Relaxed crystal structures

GeCl2 (Pnma), relaxed in r2SCAN+rVV10:
{"group": "Pnma", "cell": {"a": 8.278, "b": 3.741, "c": 9.62}, "sites": [["Ge", "4c", 0.4141, 0.25, 0.1744], ["Cl", "4c", -0.0179, 0.25, 0.8236], ["Cl", "4c", 0.1614, 0.25, 0.4436]]}

SiCl2 (Pnma), relaxed in r2SCAN+rVV10:
{"group": "Pnma", "cell": {"a": 13.057, "b": 3.945, "c": 6.578}, "sites": [["Si", "4c", 0.0459, 0.25, 0.0336], ["Cl", "4c", 0.0852, 0.25, 0.3348], ["Cl", "4c", 0.1754, 0.25, 0.857]]}

SnCl2 (Pnma), relaxed in r2SCAN+rVV10:
{"group": "Pnma", "cell": {"a": 14.791, "b": 4.154, "c": 5.634}, "sites": [["Sn", "4c", 0.1115, 0.25, 0.821], ["Cl", "4c", 0.7919, 0.25, -0.0006], ["Cl", "4c", 0.0345, 0.25, 0.2395]]}

GeBrCl (Pnma), relaxed in r2SCAN+rVV10:
{"group": "Pnma", "cell": {"a": 9.449, "b": 3.887, "c": 9.175}, "sites": [["Ge", "4c", 0.3196, 0.25, -0.0521], ["Cl", "4c", 0.4621, 0.25, 0.1557], ["Br", "4c", 0.8378, 0.25, 0.9421]]}

SnBrCl (Pnma), relaxed in r2SCAN+rVV10:
{"group": "Pnma", "cell": {"a": 8.221, "b": 4.322, "c": 10.042}, "sites": [["Sn", "4c", 0.2783, 0.25, -0.0554], ["Cl", "4c", 0.4893, 0.25, 0.1387], ["Br", "4c", 0.8569, 0.25, 0.9017]]}
